Relaxed structures: Fm-3m Al(111) on Fd-3m LaRu2(111)

4 cells of Al(111) on 1 of LaRu2(111), with [1-10] along [10-1]; the film is strained by −3.8% and −3.8% in the plane and +3.0% along its normal. The learned potential PET-MAD placed the film on the substrate, for up to three pairs of terminations. DFT then relaxed up to 6 Å on each side of the interface, with the rest of the substrate held and the rest of the film rigid, and the same atoms of each slab alone.

The interface (Al24La6Ru12), relaxed in r2SCAN+rVV10:
42
Lattice="5.4147 0 0 -2.7073 4.6892 0 0 0 40.32" pbc="T T F"
La 2.704 4.685 6.965
Ru 2.702 0.001 8.476
Ru 1.372 2.322 8.473
Ru 4.055 2.333 8.476
La 2.695 4.685 10.218
Ru -0.011 3.122 10.66
La 2.7 1.561 11.297
Ru 0 1.563 12.935
Ru -1.354 3.908 12.935
Ru 1.354 3.908 12.935
La 2.711 1.576 14.495
Ru 0.004 0.024 15.297
La 0.003 3.144 15.625
Ru 2.709 3.08 17.333
Ru 1.409 0.832 17.354
Ru 4.018 0.826 17.369
La -0.003 3.153 18.85
Al -2.698 4.685 19.418
Ru 2.681 1.655 19.747
Al 2.675 0.067 21.635
Al -1.361 2.423 21.645
Al 1.327 2.439 21.651
Al -0.018 1.622 23.91
Al -1.388 3.995 23.9
Al 1.35 3.997 23.906
Al 2.686 1.642 23.984
Al 1.351 0.85 26.281
Al 4.058 0.85 26.281
Al -0.003 3.195 26.281
Al 2.705 3.195 26.281
Al -0.003 0.069 28.646
Al 2.705 0.069 28.646
Al -1.356 2.413 28.646
Al 1.351 2.413 28.646
Al -0.002 1.626 31.007
Al 2.706 1.626 31.007
Al -1.355 3.971 31.007
Al 1.352 3.971 31.007
Al 1.352 0.849 33.369
Al 4.06 0.849 33.369
Al -0.001 3.193 33.369
Al 2.706 3.193 33.369

The strained slab of Fm-3m Al(111) alone (Al24), relaxed in r2SCAN+rVV10:
24
Lattice="5.4147 0 0 -2.7073 4.6892 0 0 0 25.6" pbc="T T F"
Al -0.013 0.072 6.807
Al 2.695 0.073 6.807
Al -1.366 2.417 6.807
Al 1.341 2.417 6.807
Al -0.023 1.642 9.23
Al 2.684 1.642 9.23
Al -1.377 3.987 9.23
Al 1.33 3.987 9.23
Al 1.342 0.854 11.625
Al 4.049 0.854 11.625
Al -0.012 3.199 11.625
Al 2.695 3.199 11.625
Al -0.012 0.072 13.99
Al 2.695 0.072 13.99
Al -1.366 2.417 13.99
Al 1.342 2.417 13.99
Al -0.011 1.63 16.351
Al 2.696 1.63 16.351
Al -1.365 3.975 16.351
Al 1.343 3.975 16.351
Al 1.343 0.853 18.713
Al 4.05 0.853 18.713
Al -0.011 3.197 18.713
Al 2.696 3.197 18.713

The interface (Al24La6Ru12), relaxed in r2SCAN+rVV10:
42
Lattice="5.4147 0 0 -2.7073 4.6892 0 0 0 40.32" pbc="T T F"
La 2.712 1.558 6.927
Ru 0.021 3.115 6.955
Ru -0.003 1.444 8.701
Ru -1.438 3.952 8.708
Ru 1.453 3.965 8.708
La 2.705 1.56 10.384
Ru 2.707 4.682 11.08
La -0.001 3.12 11.473
Ru 1.354 0.781 13.197
Ru 4.061 0.781 13.197
Ru 2.707 3.126 13.197
La 0.01 3.142 14.734
Ru 2.708 1.588 15.557
La 0.005 0.026 15.952
Ru -1.324 2.39 17.574
Ru 1.357 2.375 17.611
Ru 0.006 4.679 17.571
La 0.022 0.026 19.414
Al 2.724 1.58 19.523
Al 0.047 3.137 19.611
Al 2.543 0.138 21.762
Al -1.145 2.253 21.76
Al 2.148 3.543 23.079
Al 0.816 1.159 23.855
Al 3.523 1.156 24.075
Al -0.516 3.492 24.07
Al -0.536 1.934 26.322
Al 2.171 1.934 26.322
Al -1.89 4.279 26.322
Al 0.817 4.279 26.322
Al 2.171 0.371 28.687
Al 4.878 0.371 28.687
Al 0.817 2.716 28.687
Al 3.525 2.716 28.687
Al 0.823 1.151 31.048
Al 3.53 1.151 31.048
Al -0.531 3.495 31.048
Al 2.176 3.495 31.048
Al -0.534 1.935 33.41
Al 2.173 1.935 33.41
Al -1.888 4.279 33.41
Al 0.819 4.279 33.41
